Relaxed structures from a DFT study of gaseous PdBr; name: palladium monobromide

They can include metastable forms and fragments. An ion may have rearranged or come apart. Learned potentials proposed many of the starting structures.

The neutral form of PdBr (1 Br and 1 Pd atoms, doublet), relaxed in ωB97X-D3(BJ):
2
pbc="F F F"
Pd 0.977 -0.315 -0.589
Br -0.977 0.315 0.589

The cation of PdBr (1 Br and 1 Pd atoms, charge +1, triplet), relaxed in ωB97X-D3(BJ):
2
pbc="F F F"
Pd 0.98 -0.285 -0.582
Br -0.98 0.285 0.582

The anion of PdBr (1 Br and 1 Pd atoms, charge -1, singlet), relaxed in ωB97X-D3(BJ):
2
pbc="F F F"
Pd 1.018 -0.296 -0.605
Br -1.018 0.296 0.605
